Relaxed crystal structures

CuHfRuNb7O21 (P1), relaxed in r2SCAN:
{"group": "P1", "cell": {"a": 6.162, "b": 6.141, "c": 10.315, "alpha": 98.52, "beta": 99.27, "gamma": 63.62}, "sites": [["Ru", "1a", 0.8049, 0.3302, -0.001], ["Cu", "1a", 0.2456, 0.7711, 0.0071], ["Nb", "1a", 0.0075, 0.0032, 0.685], ["Nb", "1a", 0.9955, 0.9985, 0.3171], ["Hf", "1a", 0.2697, 0.2438, 0.9339], ["Nb", "1a", 0.7477, 0.7679, 0.0663], ["Nb", "1a", 0.3007, 0.2968, 0.274], ["Nb", "1a", 0.7006, 0.7016, 0.726], ["Nb", "1a", 0.3859, 0.3784, 0.6657], ["Nb", "1a", 0.6194, 0.6202, 0.3364], ["O", "1a", 0.0037, -0.0079, 0.4986], ["O", "1a", 0.0527, 0.0427, 0.8856], ["O", "1a", 0.9324, 0.9775, 0.1099], ["O", "1a", 0.212, 0.2011, 0.7203], ["O", "1a", 0.7963, 0.799, 0.2749], ["O", "1a", 0.3343, 0.3435, 0.491], ["O", "1a", 0.6663, 0.6667, 0.5098], ["O", "1a", 0.4652, 0.4008, 0.8847], ["O", "1a", 0.5634, 0.5998, 0.1156], ["O", "1a", 0.7407, 0.3604, 0.6796], ["O", "1a", 0.365, 0.7347, 0.6855], ["O", "1a", 0.2642, 0.6388, 0.3079], ["O", "1a", 0.6368, 0.2699, 0.3183], ["O", "1a", 0.9728, 0.3424, 0.3167], ["O", "1a", 0.3414, 0.975, 0.3174], ["O", "1a", 0.0326, 0.657, 0.6963], ["O", "1a", 0.6659, 0.023, 0.6816], ["O", "1a", 0.8997, 0.5313, 0.8943], ["O", "1a", 0.5669, 0.9082, 0.893], ["O", "1a", 0.0756, 0.4417, 0.1087], ["O", "1a", 0.4508, 0.0903, 0.1116]]}

CuMgHfNb7O21 (P1), relaxed in r2SCAN:
{"group": "P1", "cell": {"a": 6.18, "b": 6.186, "c": 10.222, "alpha": 98.11, "beta": 98.39, "gamma": 62.86}, "sites": [["Mg", "1a", 0.7481, 0.2663, -0.0103], ["Cu", "1a", 0.2392, 0.7414, 0.0009], ["Nb", "1a", -0.0031, 0.0027, 0.687], ["Nb", "1a", 0.9989, 1, 0.318], ["Hf", "1a", 0.241, 0.2423, 0.9326], ["Nb", "1a", 0.7578, 0.7629, 0.0668], ["Nb", "1a", 0.3, 0.3031, 0.2718], ["Nb", "1a", 0.6951, 0.6968, 0.7287], ["Nb", "1a", 0.3756, 0.3782, 0.6656], ["Nb", "1a", 0.6207, 0.6221, 0.335], ["O", "1a", 0.0061, -0.0109, 0.499], ["O", "1a", 0.0389, 0.0395, 0.8859], ["O", "1a", 0.9427, 0.9651, 0.1084], ["O", "1a", 0.1984, 0.201, 0.7191], ["O", "1a", 0.7995, 0.7994, 0.2764], ["O", "1a", 0.3268, 0.3496, 0.4897], ["O", "1a", 0.662, 0.6633, 0.5099], ["O", "1a", 0.4186, 0.4203, 0.8883], ["O", "1a", 0.5912, 0.5881, 0.1096], ["O", "1a", 0.729, 0.357, 0.6808], ["O", "1a", 0.3593, 0.7337, 0.6919], ["O", "1a", 0.2693, 0.6416, 0.3071], ["O", "1a", 0.6392, 0.2701, 0.315], ["O", "1a", 0.9735, 0.3417, 0.3142], ["O", "1a", 0.3424, 0.9775, 0.315], ["O", "1a", 0.0218, 0.6572, 0.6951], ["O", "1a", 0.6547, 0.0235, 0.6806], ["O", "1a", 0.8695, 0.5227, 0.8977], ["O", "1a", 0.5765, 0.9239, 0.8951], ["O", "1a", 0.082, 0.4519, 0.1093], ["O", "1a", 0.4576, 0.0942, 0.1096]]}

Cu2Nb7TcO20F (Cm), relaxed in r2SCAN:
{"group": "Cm", "cell": {"a": 10.77, "b": 6.397, "c": 10.088, "beta": 100.27}, "sites": [["Cu", "4b", 0, 0.2489, 0], ["Nb", "2a", 0.1072, 0, 0.3261], ["Nb", "2a", 0.1915, 0, 0.7179], ["Nb", "2a", 0.4947, 0, 0.6821], ["Nb", "2a", 0.5038, 0, 0.3085], ["Nb", "2a", 0.7391, 0, 0.9325], ["Nb", "2a", 0.7979, 0, 0.269], ["Nb", "2a", 0.8742, 0, 0.6643], ["Tc", "2a", 0.2516, 0, 0.0449], ["O", "2a", 0.0881, 0, 0.1052], ["O", "2a", 0.152, 0, 0.5054], ["O", "2a", 0.4444, 0, 0.1092], ["O", "2a", 0.5008, 0, 0.4964], ["O", "2a", 0.5465, 0, 0.8878], ["O", "2a", 0.6982, 0, 0.7215], ["O", "2a", 0.8337, 0, 0.4849], ["O", "2a", 0.9049, 0, 0.8896], ["O", "4b", 0.0389, 0.1857, 0.6859], ["O", "4b", 0.1555, 0.3137, 0.3101], ["O", "4b", 0.2241, 0.1849, 0.8846], ["O", "4b", 0.2675, 0.3164, 0.1083], ["O", "4b", 0.3362, 0.183, 0.6803], ["O", "4b", 0.4511, 0.3127, 0.3074], ["F", "2a", 0.2992, 0, 0.3028]]}

Cu2Nb7TcO20F (Cm), relaxed in r2SCANh:
{"group": "Cm", "cell": {"a": 10.741, "b": 6.385, "c": 10.054, "beta": 100.27}, "sites": [["Cu", "4b", 0, 0.2489, 0], ["Nb", "2a", 0.1075, 0, 0.3263], ["Nb", "2a", 0.1919, 0, 0.7183], ["Nb", "2a", 0.4951, 0, 0.6818], ["Nb", "2a", 0.5043, 0, 0.3081], ["Nb", "2a", 0.7391, 0, 0.9327], ["Nb", "2a", 0.7983, 0, 0.2691], ["Nb", "2a", 0.8744, 0, 0.6643], ["Tc", "2a", 0.2516, 0, 0.0451], ["O", "2a", 0.0893, 0, 0.1063], ["O", "2a", 0.1525, 0, 0.5053], ["O", "2a", 0.4444, 0, 0.1107], ["O", "2a", 0.5005, 0, 0.4962], ["O", "2a", 0.5479, 0, 0.8869], ["O", "2a", 0.6983, 0, 0.721], ["O", "2a", 0.8339, 0, 0.4851], ["O", "2a", 0.9036, 0, 0.8889], ["O", "4b", 0.0391, 0.1854, 0.6856], ["O", "4b", 0.1558, 0.3141, 0.3104], ["O", "4b", 0.2241, 0.1847, 0.8849], ["O", "4b", 0.2679, 0.3169, 0.1085], ["O", "4b", 0.3367, 0.1826, 0.6806], ["O", "4b", 0.4515, 0.3129, 0.3078], ["F", "2a", 0.2994, 0, 0.303]]}

CuScNb7TcO21 (P1), relaxed in r2SCAN:
{"group": "P1", "cell": {"a": 6.155, "b": 6.173, "c": 10.338, "alpha": 98.69, "beta": 98.76, "gamma": 63.12}, "sites": [["Tc", "1a", 0.6972, 0.2426, -0.0081], ["Cu", "1a", 0.2353, 0.7562, -0.001], ["Nb", "1a", -0.003, 0.0177, 0.6884], ["Nb", "1a", 1.0011, 0.9951, 0.3224], ["Sc", "1a", 0.2188, 0.2491, 0.9315], ["Nb", "1a", 0.759, 0.7548, 0.0673], ["Nb", "1a", 0.2972, 0.2987, 0.2679], ["Nb", "1a", 0.6984, 0.7095, 0.7289], ["Nb", "1a", 0.3725, 0.3866, 0.6632], ["Nb", "1a", 0.6217, 0.6194, 0.3373], ["O", "1a", 0.0064, -0.0127, 0.4989], ["O", "1a", 0.0363, 0.0357, 0.8826], ["O", "1a", 0.9461, 0.9626, 0.1109], ["O", "1a", 0.1931, 0.2096, 0.7182], ["O", "1a", 0.7999, 0.7941, 0.2755], ["O", "1a", 0.325, 0.3554, 0.4899], ["O", "1a", 0.6662, 0.6608, 0.5098], ["O", "1a", 0.4039, 0.4426, 0.8862], ["O", "1a", 0.5942, 0.572, 0.1096], ["O", "1a", 0.7271, 0.3653, 0.6802], ["O", "1a", 0.365, 0.7443, 0.6964], ["O", "1a", 0.2709, 0.6386, 0.3079], ["O", "1a", 0.638, 0.2657, 0.3127], ["O", "1a", 0.9741, 0.3376, 0.3124], ["O", "1a", 0.3442, 0.9749, 0.3192], ["O", "1a", 0.023, 0.6647, 0.6917], ["O", "1a", 0.6499, 0.0318, 0.6783], ["O", "1a", 0.8598, 0.5416, 0.8956], ["O", "1a", 0.6051, 0.957, 0.9023], ["O", "1a", 0.0848, 0.4606, 0.1093], ["O", "1a", 0.4463, 0.0761, 0.1107]]}
